Relaxed surfaces of Ho3Fe5O12 (Ia-3d)

Miller indices refer to the conventional cell with roughly a = 12.5 Å. A slab's termination, or an adsorbate's site, needn't be the most stable one. Unless it was free, the lattice is the bulk crystal's, which may come from another functional.

A (110) slab (20 Fe, 12 Ho and 48 O atoms, net moment 20 μB), relaxed in r2SCAN+U with the first 32 atoms held:
80
Lattice="10.6894 0 0 -3.5631 10.0781 0 0 0 24.0679" pbc="T T F"
O 6.651 3.73 9.236
O 5.82 6.349 9.236
Fe 4.454 0.63 9.693
O 3.457 2.208 9.697
Ho 4.454 4.409 9.693
Ho 8.017 5.669 9.693
O -1.676 7.87 9.697
Fe -2.672 9.448 9.693
O 6.274 0.84 10.049
O 8.802 1.734 9.971
O 3.669 8.344 9.971
O 6.197 9.238 10.049
O 2.257 4.465 10.51
O -0.475 5.613 10.51
Fe 1.782 2.52 10.784
Fe 7.126 2.52 10.784
Fe 0 7.559 10.784
Fe 5.345 7.559 10.784
O 1.306 0.574 11.058
O 0.475 9.504 11.058
O 7.978 4.199 11.519
O 4.493 5.879 11.519
O 5.45 3.305 11.597
O 7.021 6.773 11.597
Ho 9.799 0.63 11.875
O 0.106 2.831 11.871
Fe -0.891 4.409 11.875
Fe 2.672 5.669 11.875
O 1.676 7.247 11.871
Ho 2.672 9.448 11.875
O 7.602 1.309 12.332
O 4.869 8.769 12.332
O -1.329 6.949 6.376
O 6.644 1.93 6.523
Fe 8.592 5.374 6.563
O 6.754 5.244 6.748
Fe 5.667 0.493 6.756
O 1.493 3.906 6.947
O 5.468 8.218 7.224
O 9.447 1.379 7.322
O 2.96 9.114 7.32
Fe 6.18 3.476 7.397
Fe 5.264 6.492 7.463
O 4.375 3.461 7.599
O 4.092 0.311 7.717
Ho 2.394 2.182 7.657
Ho -0.726 8.467 7.719
O 1.51 0.044 8.076
O -1.36 4.568 8.09
O 3.361 5.98 8.197
Ho 4.847 9.95 8.404
Fe 9.69 2.625 8.55
Fe 2.734 7.699 8.537
Ho 1.021 5.04 8.591
O 0.875 7.404 8.834
O 0.8 2.785 9.163
O -0.982 7.825 12.404
O 2.659 2.366 12.731
Ho 2.801 0.001 12.977
Fe 4.517 2.659 13.031
Fe 7.908 7.664 13.017
Ho 6.631 4.909 13.166
O 5.145 0.94 13.371
O -0.272 5.082 13.492
O -3.142 9.606 13.478
Ho 1.057 3.428 13.848
O 2.311 5.351 13.851
Ho 0.614 7.222 13.911
O 2.594 8.497 13.968
Fe 7.047 1.451 14.105
O 4.742 4.075 14.247
O 7.669 6.418 14.245
Fe 4.399 8.515 14.169
O 7.251 3.178 14.345
O -0.284 8.948 14.619
O 8.535 0.205 14.819
Fe 3.886 5.534 14.809
Fe 10.373 0.336 15.004
O 4.866 6.969 15.043
O 0.452 1.912 15.192

A (110) slab (20 Fe, 12 Ho and 48 O atoms, net moment 20 μB), relaxed in r2SCAN+U with the first 24 atoms held:
80
Lattice="10.6894 0 0 -3.5631 10.0781 0 0 0 24.0679" pbc="T T F"
O -1.329 6.949 6.376
O 6.644 1.93 6.523
Fe 8.592 5.374 6.563
O 6.754 5.244 6.748
Fe 5.667 0.493 6.756
O 1.493 3.906 6.947
O 5.468 8.218 7.224
O 9.447 1.379 7.322
O 2.96 9.114 7.32
Fe 6.18 3.476 7.397
Fe 5.264 6.492 7.463
O 4.375 3.461 7.599
O 4.092 0.311 7.717
Ho 2.394 2.182 7.657
Ho -0.726 8.467 7.719
O 1.51 0.044 8.076
O -1.36 4.568 8.09
O 3.361 5.98 8.197
Ho 4.847 9.95 8.404
Fe 9.69 2.625 8.55
Fe 2.734 7.699 8.537
Ho 1.021 5.04 8.591
O 0.875 7.404 8.834
O 0.8 2.785 9.163
O 6.712 3.688 9.195
O 5.813 6.233 9.296
O -1.76 7.765 9.493
Fe 4.423 0.735 9.603
Fe -2.653 9.454 9.672
O 6.235 0.883 9.809
O 3.343 2.232 9.781
Ho 4.454 4.375 9.765
Ho 7.912 5.618 9.807
O 8.837 1.742 9.977
O 3.711 8.339 9.98
O 6.229 9.204 10.045
O -0.503 5.575 10.48
O 2.249 4.481 10.625
Fe 7.118 2.436 10.681
Fe -0.094 7.488 10.68
Fe 5.354 7.459 10.849
Fe 1.696 2.492 10.864
O 0.49 9.527 10.912
O 1.279 0.57 11.07
O 5.486 3.327 11.538
O 8.046 4.138 11.495
O 4.395 5.927 11.644
O 7.052 6.763 11.592
Ho 9.689 0.576 11.741
O 1.529 7.214 11.746
Ho 2.677 9.347 11.703
Fe -0.844 4.418 11.909
Fe 2.611 5.726 11.979
O 0.044 2.736 12.113
O 7.566 1.12 12.157
O -1.047 7.858 12.314
O 4.971 8.684 12.375
O 2.641 2.392 12.786
Ho 2.813 0.026 12.887
Fe 4.508 2.703 12.986
Fe 7.872 7.717 13.04
Ho 6.724 4.846 13.173
O 5.111 0.967 13.287
O -0.287 5.111 13.529
O -3.159 9.641 13.465
O 2.563 8.489 13.79
O 2.284 5.383 13.927
Ho 0.569 7.253 13.851
Fe 7.006 1.356 13.957
Ho 1.028 3.419 13.958
O 7.317 3.066 14.223
O 4.804 4.113 14.206
Fe 4.354 8.505 14.159
O 7.594 6.452 14.253
O -0.325 8.967 14.547
O 8.467 0.204 14.763
Fe 3.911 5.544 14.811
Fe 10.313 0.383 14.946
O 4.712 7.048 15.208
O 0.404 1.923 15.305

A (110) slab with H added as an adsorbate (20 Fe, 1 H, 12 Ho and 48 O atoms, net moment 21 μB), relaxed in r2SCAN+U with the first 24 atoms held:
81
Lattice="10.6894 0 0 -3.5631 10.0781 0 0 0 24.0679" pbc="T T F"
O -1.329 6.949 6.376
O 6.644 1.93 6.523
Fe 8.592 5.374 6.563
O 6.754 5.244 6.748
Fe 5.667 0.493 6.756
O 1.493 3.906 6.947
O 5.468 8.218 7.224
O 9.447 1.379 7.322
O 2.96 9.114 7.32
Fe 6.18 3.476 7.397
Fe 5.264 6.492 7.463
O 4.375 3.461 7.599
O 4.092 0.311 7.717
Ho 2.394 2.182 7.657
Ho -0.726 8.467 7.719
O 1.51 0.044 8.076
O -1.36 4.568 8.09
O 3.361 5.98 8.197
Ho 4.847 9.95 8.404
Fe 9.69 2.625 8.55
Fe 2.734 7.699 8.537
Ho 1.021 5.04 8.591
O 0.875 7.404 8.834
O 0.8 2.785 9.163
O 6.717 3.685 9.188
O 5.836 6.239 9.276
O -1.737 7.787 9.523
Fe 4.435 0.74 9.599
Fe -2.653 9.465 9.674
O 6.246 0.871 9.781
O 3.336 2.221 9.772
Ho 4.468 4.366 9.759
Ho 7.917 5.611 9.802
O 8.844 1.747 9.987
O 3.721 8.335 9.975
O 6.232 9.222 10.051
O -0.518 5.581 10.518
O 2.264 4.478 10.616
Fe 7.108 2.437 10.682
Fe -0.095 7.48 10.696
Fe 5.371 7.47 10.84
Fe 1.69 2.522 10.864
O 0.488 9.534 10.925
O 1.3 0.567 11.086
O 5.465 3.281 11.516
O 8.012 4.147 11.491
O 4.458 5.902 11.573
O 7.087 6.794 11.563
O 1.544 7.184 11.72
Ho 2.707 9.331 11.709
Ho 9.673 0.577 11.764
Fe -0.888 4.41 11.947
Fe 2.685 5.713 11.973
O 7.539 1.11 12.142
O 0.043 2.75 12.123
O -0.987 7.896 12.43
O 4.97 8.67 12.384
Ho 2.819 0.067 12.788
O 2.625 2.365 12.76
Fe 4.494 2.722 13.014
Fe 7.856 7.72 13.037
Ho 6.615 4.875 13.147
O 5.06 0.956 13.346
O -3.104 9.65 13.476
O -0.308 5.116 13.554
Ho 0.672 7.152 13.797
O 2.521 8.494 13.78
Fe 6.995 1.385 13.945
O 2.261 5.414 13.854
Ho 1.069 3.452 13.967
O 7.302 3.099 14.163
O 4.751 4.125 14.178
O 7.501 6.481 14.244
Fe 4.339 8.5 14.214
O 8.483 0.259 14.705
O -0.266 8.995 14.682
Fe 3.925 5.659 14.825
Fe 10.319 0.41 14.938
O 0.46 1.924 15.299
H 0.288 9.486 15.297
O 4.609 7.217 15.433

A (110) slab with H added as an adsorbate (20 Fe, 1 H, 12 Ho and 48 O atoms, net moment 21 μB), relaxed in r2SCAN+U with the first 24 atoms held:
81
Lattice="10.6894 0 0 -3.5631 10.0781 0 0 0 24.0679" pbc="T T F"
O -1.329 6.949 6.376
O 6.644 1.93 6.523
Fe 8.592 5.374 6.563
O 6.754 5.244 6.748
Fe 5.667 0.493 6.756
O 1.493 3.906 6.947
O 5.468 8.218 7.224
O 9.447 1.379 7.322
O 2.96 9.114 7.32
Fe 6.18 3.476 7.397
Fe 5.264 6.492 7.463
O 4.375 3.461 7.599
O 4.092 0.311 7.717
Ho 2.394 2.182 7.657
Ho -0.726 8.467 7.719
O 1.51 0.044 8.076
O -1.36 4.568 8.09
O 3.361 5.98 8.197
Ho 4.847 9.95 8.404
Fe 9.69 2.625 8.55
Fe 2.734 7.699 8.537
Ho 1.021 5.04 8.591
O 0.875 7.404 8.834
O 0.8 2.785 9.163
O 6.709 3.69 9.189
O 5.836 6.25 9.291
O -1.757 7.768 9.497
Fe 4.415 0.729 9.61
Fe -2.647 9.461 9.678
O 6.228 0.878 9.793
O 3.335 2.227 9.781
Ho 4.447 4.371 9.759
Ho 7.925 5.617 9.782
O 8.831 1.741 9.972
O 3.709 8.343 9.98
O 6.233 9.209 10.043
O -0.511 5.568 10.493
O 2.26 4.485 10.635
Fe 7.102 2.428 10.667
Fe -0.085 7.475 10.679
Fe 5.349 7.48 10.833
Fe 1.688 2.504 10.879
O 0.484 9.517 10.922
O 1.271 0.569 11.086
O 5.465 3.309 11.532
O 8.008 4.154 11.466
O 4.446 5.913 11.589
O 7.071 6.778 11.629
Ho 9.674 0.591 11.74
O 1.534 7.208 11.737
Ho 2.679 9.34 11.729
Fe -0.89 4.423 11.935
Fe 2.658 5.733 11.997
O 7.55 1.125 12.14
O 0.029 2.761 12.12
O -1.07 7.835 12.312
O 4.972 8.695 12.362
O 2.603 2.369 12.786
Ho 2.837 0.031 12.891
Fe 4.464 2.697 13.008
Ho 6.549 4.83 13.043
Fe 7.882 7.764 13.017
O 5.103 0.95 13.288
O -3.173 9.613 13.47
O -0.365 5.134 13.558
Ho 0.608 7.223 13.85
O 2.583 8.445 13.805
Fe 6.993 1.408 13.936
O 2.244 5.397 13.88
Ho 1.037 3.471 13.969
O 7.294 3.131 14.127
O 4.741 4.119 14.154
Fe 4.381 8.518 14.177
O 7.386 6.519 14.353
O -0.361 8.92 14.534
O 8.466 0.266 14.723
Fe 3.922 5.68 14.758
Fe 10.301 0.413 14.941
H 6.622 6.81 14.916
O 4.964 7.135 15.218
O 0.42 1.931 15.288

A (110) slab with H added as an adsorbate (20 Fe, 1 H, 12 Ho and 48 O atoms, net moment 21 μB), relaxed in r2SCAN+U with the first 24 atoms held:
81
Lattice="10.6894 0 0 -3.5631 10.0781 0 0 0 24.0679" pbc="T T F"
O -1.329 6.949 6.376
O 6.644 1.93 6.523
Fe 8.592 5.374 6.563
O 6.754 5.244 6.748
Fe 5.667 0.493 6.756
O 1.493 3.906 6.947
O 5.468 8.218 7.224
O 9.447 1.379 7.322
O 2.96 9.114 7.32
Fe 6.18 3.476 7.397
Fe 5.264 6.492 7.463
O 4.375 3.461 7.599
O 4.092 0.311 7.717
Ho 2.394 2.182 7.657
Ho -0.726 8.467 7.719
O 1.51 0.044 8.076
O -1.36 4.568 8.09
O 3.361 5.98 8.197
Ho 4.847 9.95 8.404
Fe 9.69 2.625 8.55
Fe 2.734 7.699 8.537
Ho 1.021 5.04 8.591
O 0.875 7.404 8.834
O 0.8 2.785 9.163
O 6.709 3.682 9.191
O 5.829 6.238 9.281
O -1.755 7.768 9.496
Fe 4.409 0.725 9.613
Fe -2.651 9.455 9.672
O 6.22 0.871 9.819
O 3.338 2.229 9.78
Ho 4.451 4.367 9.765
Ho 7.924 5.61 9.788
O 8.831 1.737 9.97
O 3.705 8.345 9.988
O 6.229 9.205 10.04
O -0.507 5.571 10.496
O 2.254 4.484 10.631
Fe 7.106 2.426 10.677
Fe -0.106 7.482 10.696
Fe 5.359 7.464 10.82
Fe 1.695 2.501 10.876
O 0.476 9.52 10.934
O 1.271 0.57 11.07
O 5.473 3.309 11.536
O 8.027 4.136 11.468
O 4.422 5.925 11.583
O 7.068 6.761 11.574
Ho 9.692 0.594 11.735
Ho 2.667 9.344 11.728
O 1.524 7.224 11.752
Fe -0.876 4.418 11.932
Fe 2.641 5.74 11.982
O 7.568 1.111 12.15
O 0.04 2.753 12.119
O -1.086 7.825 12.34
O 5.01 8.682 12.376
O 2.62 2.362 12.787
Ho 2.806 0.01 12.903
Fe 4.483 2.688 13.007
Fe 7.821 7.728 13.028
Ho 6.616 4.83 13.09
O 5.138 0.948 13.294
O -3.151 9.64 13.472
O -0.365 5.115 13.567
Ho 0.584 7.211 13.849
O 2.631 8.403 13.826
Fe 7.014 1.407 13.945
O 2.243 5.39 13.875
Ho 1.041 3.456 13.968
O 7.349 3.118 14.165
O 4.771 4.11 14.165
Fe 4.41 8.538 14.154
O 7.225 6.57 14.294
O -0.289 8.942 14.545
O 8.483 0.247 14.745
Fe 3.904 5.633 14.75
Fe 10.327 0.416 14.948
H 5.982 6.892 15
O 0.432 1.939 15.311
O 4.995 7.113 15.284

A (110) slab with H added as an adsorbate (20 Fe, 1 H, 12 Ho and 48 O atoms, net moment 21 μB), relaxed in r2SCAN+U with the first 24 atoms held:
81
Lattice="10.6894 0 0 -3.5631 10.0781 0 0 0 24.0679" pbc="T T F"
O -1.329 6.949 6.376
O 6.644 1.93 6.523
Fe 8.592 5.374 6.563
O 6.754 5.244 6.748
Fe 5.667 0.493 6.756
O 1.493 3.906 6.947
O 5.468 8.218 7.224
O 9.447 1.379 7.322
O 2.96 9.114 7.32
Fe 6.18 3.476 7.397
Fe 5.264 6.492 7.463
O 4.375 3.461 7.599
O 4.092 0.311 7.717
Ho 2.394 2.182 7.657
Ho -0.726 8.467 7.719
O 1.51 0.044 8.076
O -1.36 4.568 8.09
O 3.361 5.98 8.197
Ho 4.847 9.95 8.404
Fe 9.69 2.625 8.55
Fe 2.734 7.699 8.537
Ho 1.021 5.04 8.591
O 0.875 7.404 8.834
O 0.8 2.785 9.163
O 6.713 3.692 9.183
O 5.823 6.246 9.302
O -1.758 7.767 9.495
Fe 4.416 0.729 9.607
Fe -2.65 9.46 9.676
O 6.23 0.875 9.787
O 3.335 2.226 9.779
Ho 4.446 4.37 9.755
Ho 7.925 5.62 9.78
O 8.833 1.737 9.97
O 3.707 8.333 9.987
O 6.23 9.205 10.044
O -0.51 5.569 10.493
O 2.27 4.49 10.623
Fe 7.104 2.429 10.66
Fe -0.084 7.476 10.679
Fe 5.348 7.48 10.845
Fe 1.687 2.501 10.876
O 0.484 9.518 10.92
O 1.269 0.567 11.082
O 5.469 3.309 11.517
O 8.008 4.156 11.459
O 7.074 6.782 11.627
Ho 9.676 0.595 11.739
O 4.458 5.92 11.662
O 1.536 7.213 11.738
Ho 2.675 9.346 11.727
Fe -0.893 4.426 11.937
Fe 2.651 5.731 11.997
O 7.548 1.131 12.136
O 0.028 2.765 12.116
O -1.065 7.834 12.315
O 4.974 8.708 12.363
O 2.596 2.362 12.772
Ho 2.84 0.027 12.893
Fe 4.453 2.699 12.987
Ho 6.547 4.825 13.036
Fe 7.888 7.763 13.015
O 5.104 0.954 13.28
O -3.168 9.616 13.471
O -0.365 5.138 13.558
Ho 0.616 7.218 13.849
O 2.587 8.455 13.805
Fe 6.991 1.427 13.928
O 2.254 5.386 13.869
Ho 1.045 3.479 13.96
O 7.314 3.144 14.126
O 4.733 4.111 14.128
Fe 4.382 8.562 14.177
O 7.387 6.522 14.353
O -0.349 8.919 14.535
O 8.476 0.3 14.718
Fe 3.987 5.75 14.733
Fe 10.313 0.427 14.938
H 6.607 6.828 14.887
O 4.995 7.202 15.233
O 0.443 1.938 15.292

A (110) slab with H added as an adsorbate (20 Fe, 1 H, 12 Ho and 48 O atoms, net moment 21 μB), relaxed in r2SCAN+U with the first 24 atoms held:
81
Lattice="10.6894 0 0 -3.5631 10.0781 0 0 0 24.0679" pbc="T T F"
O -1.329 6.949 6.376
O 6.644 1.93 6.523
Fe 8.592 5.374 6.563
O 6.754 5.244 6.748
Fe 5.667 0.493 6.756
O 1.493 3.906 6.947
O 5.468 8.218 7.224
O 9.447 1.379 7.322
O 2.96 9.114 7.32
Fe 6.18 3.476 7.397
Fe 5.264 6.492 7.463
O 4.375 3.461 7.599
O 4.092 0.311 7.717
Ho 2.394 2.182 7.657
Ho -0.726 8.467 7.719
O 1.51 0.044 8.076
O -1.36 4.568 8.09
O 3.361 5.98 8.197
Ho 4.847 9.95 8.404
Fe 9.69 2.625 8.55
Fe 2.734 7.699 8.537
Ho 1.021 5.04 8.591
O 0.875 7.404 8.834
O 0.8 2.785 9.163
O 6.713 3.689 9.187
O 5.827 6.238 9.284
O -1.746 7.773 9.497
Fe 4.419 0.736 9.614
Ho 4.446 4.366 9.747
Fe -2.644 9.461 9.68
O 6.239 0.872 9.809
O 3.329 2.226 9.775
Ho 7.933 5.632 9.778
O 8.827 1.749 9.985
O 3.725 8.332 9.971
O 6.232 9.225 10.04
O -0.513 5.564 10.511
O 2.282 4.491 10.634
Fe 7.101 2.447 10.665
Fe -0.08 7.471 10.696
Fe 5.37 7.498 10.829
Fe 1.683 2.514 10.88
O 0.494 9.543 10.946
O 1.257 0.579 11.084
O 5.449 3.268 11.52
O 7.982 4.178 11.487
O 4.504 5.891 11.636
O 7.075 6.827 11.559
O 1.567 7.207 11.722
Ho 2.694 9.323 11.687
Ho 9.692 0.589 11.75
Fe -0.914 4.447 11.974
Fe 2.686 5.734 12.002
O 0.026 2.782 12.118
O 7.55 1.174 12.185
O -1.037 7.84 12.324
O 4.954 8.706 12.368
O 2.601 2.358 12.792
Ho 2.788 0.009 12.908
Ho 6.465 5.004 12.938
Fe 4.447 2.728 13.012
Fe 7.891 7.703 13.078
O 5.136 1.02 13.41
O -3.172 9.633 13.488
O -0.312 5.133 13.58
O 2.54 8.543 13.759
Fe 6.969 1.322 13.945
O 2.3 5.377 13.862
Ho 0.623 7.248 13.854
Ho 1.044 3.469 13.974
O 7.438 3.155 14.182
O 4.829 4.085 14.2
O 7.454 6.396 14.198
Fe 4.333 8.488 14.201
O -0.348 8.936 14.552
O 8.417 0.271 14.751
Fe 3.951 5.605 14.84
Fe 10.276 0.402 14.947
H 7.547 3.482 15.08
O 0.334 1.956 15.293
O 4.612 7.19 15.4

A (110) slab with H added as an adsorbate (20 Fe, 1 H, 12 Ho and 48 O atoms, net moment 19 μB), relaxed in r2SCAN+U with the first 24 atoms held:
81
Lattice="10.6894 0 0 -3.5631 10.0781 0 0 0 24.0679" pbc="T T F"
O -1.329 6.949 6.376
O 6.644 1.93 6.523
Fe 8.592 5.374 6.563
O 6.754 5.244 6.748
Fe 5.667 0.493 6.756
O 1.493 3.906 6.947
O 5.468 8.218 7.224
O 9.447 1.379 7.322
O 2.96 9.114 7.32
Fe 6.18 3.476 7.397
Fe 5.264 6.492 7.463
O 4.375 3.461 7.599
O 4.092 0.311 7.717
Ho 2.394 2.182 7.657
Ho -0.726 8.467 7.719
O 1.51 0.044 8.076
O -1.36 4.568 8.09
O 3.361 5.98 8.197
Ho 4.847 9.95 8.404
Fe 9.69 2.625 8.55
Fe 2.734 7.699 8.537
Ho 1.021 5.04 8.591
O 0.875 7.404 8.834
O 0.8 2.785 9.163
O 6.709 3.686 9.188
O 5.802 6.231 9.304
O -1.756 7.773 9.495
Fe 4.419 0.729 9.603
Ho 4.455 4.356 9.74
Fe -2.658 9.461 9.679
O 6.236 0.869 9.773
O 3.335 2.227 9.781
Ho 7.925 5.624 9.769
O 8.842 1.738 9.968
O 3.708 8.317 9.994
O 6.22 9.208 10.056
O -0.501 5.573 10.493
O 2.279 4.499 10.617
Fe 7.122 2.407 10.682
Fe -0.077 7.487 10.686
Fe 5.357 7.479 10.85
Fe 1.677 2.496 10.866
O 0.487 9.514 10.905
O 1.266 0.58 11.074
O 5.468 3.3 11.52
O 8.02 4.165 11.459
O 7.071 6.788 11.568
O 4.477 5.895 11.743
Ho 2.692 9.381 11.717
Ho 9.648 0.592 11.766
O 1.555 7.21 11.758
Fe -0.884 4.451 11.945
Fe 2.651 5.732 11.979
O 7.54 1.133 12.135
O 0.016 2.768 12.106
O -1.034 7.841 12.32
O 4.959 8.681 12.387
O 2.597 2.396 12.773
Ho 2.802 0.016 12.887
Fe 4.455 2.684 12.95
Ho 6.595 4.926 12.983
Fe 7.891 7.705 13.058
O 5.011 0.946 13.261
O -3.152 9.624 13.46
O -0.282 5.14 13.557
O 2.561 8.542 13.817
O 2.312 5.354 13.912
Ho 0.598 7.264 13.857
Ho 1.005 3.423 13.955
Fe 6.881 1.249 14.051
O 7.528 3.161 14.174
O 4.852 4.034 14.221
O 7.498 6.405 14.211
Fe 4.36 8.506 14.182
O -0.369 8.939 14.558
O 8.512 0.161 14.819
Fe 3.943 5.485 14.791
Fe 10.341 0.361 14.958
H 7.675 3.498 15.062
O 4.664 7.018 15.218
O 0.395 1.929 15.309

A (110) slab with H added as an adsorbate (20 Fe, 1 H, 12 Ho and 48 O atoms, net moment 21 μB), relaxed in r2SCAN+U with the first 24 atoms held:
81
Lattice="10.6894 0 0 -3.5631 10.0781 0 0 0 24.0679" pbc="T T F"
O -1.329 6.949 6.376
O 6.644 1.93 6.523
Fe 8.592 5.374 6.563
O 6.754 5.244 6.748
Fe 5.667 0.493 6.756
O 1.493 3.906 6.947
O 5.468 8.218 7.224
O 9.447 1.379 7.322
O 2.96 9.114 7.32
Fe 6.18 3.476 7.397
Fe 5.264 6.492 7.463
O 4.375 3.461 7.599
O 4.092 0.311 7.717
Ho 2.394 2.182 7.657
Ho -0.726 8.467 7.719
O 1.51 0.044 8.076
O -1.36 4.568 8.09
O 3.361 5.98 8.197
Ho 4.847 9.95 8.404
Fe 9.69 2.625 8.55
Fe 2.734 7.699 8.537
Ho 1.021 5.04 8.591
O 0.875 7.404 8.834
O 0.8 2.785 9.163
O 6.72 3.686 9.184
O 5.827 6.236 9.283
O -1.733 7.789 9.524
Fe 4.434 0.739 9.597
Fe -2.656 9.465 9.673
O 6.25 0.864 9.767
O 3.335 2.219 9.77
Ho 4.466 4.365 9.756
Ho 7.92 5.613 9.791
O 8.846 1.747 9.988
O 3.725 8.323 9.98
O 6.229 9.225 10.053
O -0.517 5.582 10.519
O 2.277 4.483 10.62
Fe 7.108 2.433 10.67
Fe -0.096 7.479 10.702
Fe 5.378 7.471 10.844
Fe 1.689 2.522 10.862
O 0.492 9.538 10.933
O 1.292 0.567 11.083
O 5.463 3.269 11.501
O 8.01 4.149 11.479
O 7.1 6.801 11.549
O 4.487 5.899 11.632
O 1.554 7.184 11.719
Ho 2.71 9.327 11.698
Ho 9.672 0.586 11.766
Fe -0.893 4.415 11.949
Fe 2.696 5.711 11.99
O 7.528 1.11 12.135
O 0.042 2.759 12.121
O -0.992 7.888 12.441
O 4.987 8.678 12.391
O 2.616 2.359 12.745
Ho 2.814 0.064 12.787
Fe 4.479 2.723 12.999
Fe 7.843 7.723 13.036
Ho 6.592 4.875 13.108
O 5.052 0.975 13.377
O -3.085 9.657 13.492
O -0.312 5.125 13.556
Ho 0.697 7.148 13.793
O 2.531 8.526 13.772
Fe 6.983 1.409 13.934
O 2.274 5.42 13.86
Ho 1.086 3.475 13.957
O 4.725 4.13 14.148
O 7.296 3.121 14.151
O 7.417 6.497 14.238
Fe 4.342 8.55 14.216
O 8.498 0.303 14.688
O -0.176 9.029 14.671
Fe 10.332 0.441 14.935
Fe 4.04 5.713 14.862
H 0.499 9.545 15.125
O 0.478 1.951 15.301
O 4.579 7.309 15.484

A (110) slab with H added as an adsorbate (20 Fe, 1 H, 12 Ho and 48 O atoms, net moment 21 μB), relaxed in r2SCAN+U with the first 24 atoms held:
81
Lattice="10.6894 0 0 -3.5631 10.0781 0 0 0 24.0679" pbc="T T F"
O -1.329 6.949 6.376
O 6.644 1.93 6.523
Fe 8.592 5.374 6.563
O 6.754 5.244 6.748
Fe 5.667 0.493 6.756
O 1.493 3.906 6.947
O 5.468 8.218 7.224
O 9.447 1.379 7.322
O 2.96 9.114 7.32
Fe 6.18 3.476 7.397
Fe 5.264 6.492 7.463
O 4.375 3.461 7.599
O 4.092 0.311 7.717
Ho 2.394 2.182 7.657
Ho -0.726 8.467 7.719
O 1.51 0.044 8.076
O -1.36 4.568 8.09
O 3.361 5.98 8.197
Ho 4.847 9.95 8.404
Fe 9.69 2.625 8.55
Fe 2.734 7.699 8.537
Ho 1.021 5.04 8.591
O 0.875 7.404 8.834
O 0.8 2.785 9.163
O 6.713 3.678 9.194
O 5.816 6.23 9.29
O -1.747 7.782 9.517
Fe 4.425 0.728 9.606
Fe -2.675 9.455 9.659
O 6.237 0.859 9.807
O 3.346 2.227 9.762
Ho 4.469 4.355 9.755
Ho 7.913 5.608 9.798
O 8.845 1.739 9.98
O 3.706 8.32 9.993
O 6.218 9.206 10.066
O -0.516 5.585 10.504
O 2.271 4.488 10.607
Fe 7.129 2.416 10.684
Fe -0.102 7.489 10.692
Fe 1.697 2.513 10.846
Fe 5.362 7.468 10.851
O 0.471 9.527 10.932
O 1.299 0.576 11.041
O 5.472 3.272 11.523
O 8.027 4.14 11.49
O 7.072 6.776 11.561
O 4.46 5.89 11.655
O 1.541 7.181 11.728
Ho 2.693 9.339 11.726
Ho 9.707 0.573 11.802
Fe -0.866 4.412 11.929
Fe 2.67 5.713 11.963
O 0.057 2.748 12.072
O 7.559 1.106 12.156
O -1.001 7.867 12.422
O 4.952 8.659 12.401
O 2.669 2.354 12.718
Ho 2.717 0.044 12.802
Fe 4.53 2.659 12.999
Fe 7.838 7.713 13.043
Ho 6.64 4.871 13.121
O 5.091 0.92 13.354
O -3.087 9.619 13.4
O -0.279 5.108 13.536
Ho 0.641 7.149 13.787
O 2.534 8.444 13.803
Ho 1.073 3.392 13.939
O 2.288 5.423 13.903
Fe 7.02 1.36 13.971
O 7.233 3.097 14.175
O 4.736 4.099 14.196
O 7.536 6.432 14.232
Fe 4.341 8.502 14.209
O -0.16 9.031 14.655
O 8.36 0.191 14.797
Fe 10.254 0.543 14.857
Fe 3.88 5.515 14.876
H 0.538 9.547 15.076
O 0.608 1.969 15.304
O 4.66 7.028 15.257

A (110) slab with H added as an adsorbate (20 Fe, 1 H, 12 Ho and 48 O atoms, net moment 21 μB), relaxed in r2SCAN+U with the first 24 atoms held:
81
Lattice="10.6894 0 0 -3.5631 10.0781 0 0 0 24.0679" pbc="T T F"
O -1.329 6.949 6.376
O 6.644 1.93 6.523
Fe 8.592 5.374 6.563
O 6.754 5.244 6.748
Fe 5.667 0.493 6.756
O 1.493 3.906 6.947
O 5.468 8.218 7.224
O 9.447 1.379 7.322
O 2.96 9.114 7.32
Fe 6.18 3.476 7.397
Fe 5.264 6.492 7.463
O 4.375 3.461 7.599
O 4.092 0.311 7.717
Ho 2.394 2.182 7.657
Ho -0.726 8.467 7.719
O 1.51 0.044 8.076
O -1.36 4.568 8.09
O 3.361 5.98 8.197
Ho 4.847 9.95 8.404
Fe 9.69 2.625 8.55
Fe 2.734 7.699 8.537
Ho 1.021 5.04 8.591
O 0.875 7.404 8.834
O 0.8 2.785 9.163
O 6.714 3.678 9.194
O 5.817 6.23 9.289
O -1.747 7.781 9.516
Fe 4.425 0.728 9.606
Fe -2.675 9.455 9.66
O 6.237 0.86 9.806
O 3.347 2.227 9.762
Ho 4.47 4.356 9.757
Ho 7.912 5.608 9.802
O 8.845 1.739 9.979
O 3.705 8.321 9.992
O 6.218 9.206 10.065
O -0.515 5.585 10.502
O 2.269 4.487 10.608
Fe 7.13 2.417 10.685
Fe -0.102 7.488 10.693
Fe 1.698 2.513 10.847
Fe 5.362 7.466 10.851
O 0.47 9.528 10.931
O 1.3 0.575 11.04
O 5.474 3.275 11.523
O 8.029 4.139 11.492
O 7.071 6.775 11.564
O 4.454 5.892 11.65
O 1.54 7.182 11.729
Ho 2.692 9.339 11.727
Ho 9.707 0.573 11.803
Fe -0.864 4.411 11.927
Fe 2.667 5.713 11.963
O 0.056 2.746 12.072
O 7.558 1.105 12.156
O -0.998 7.869 12.421
O 4.951 8.659 12.399
O 2.67 2.353 12.719
Ho 2.716 0.044 12.802
Fe 4.531 2.66 12.997
Fe 7.842 7.709 13.044
Ho 6.654 4.863 13.135
O 5.089 0.919 13.351
O -3.086 9.616 13.396
O -0.276 5.111 13.531
Ho 0.641 7.15 13.792
O 2.534 8.443 13.808
Ho 1.072 3.391 13.939
O 2.29 5.418 13.904
Fe 7.019 1.352 13.974
O 7.241 3.087 14.182
O 4.742 4.097 14.195
O 7.557 6.425 14.236
Fe 4.344 8.498 14.204
O -0.189 9.02 14.66
O 8.365 0.185 14.795
Fe 10.259 0.537 14.856
Fe 3.885 5.513 14.871
H 0.472 9.544 15.123
O 4.674 7.022 15.244
O 0.615 1.961 15.301
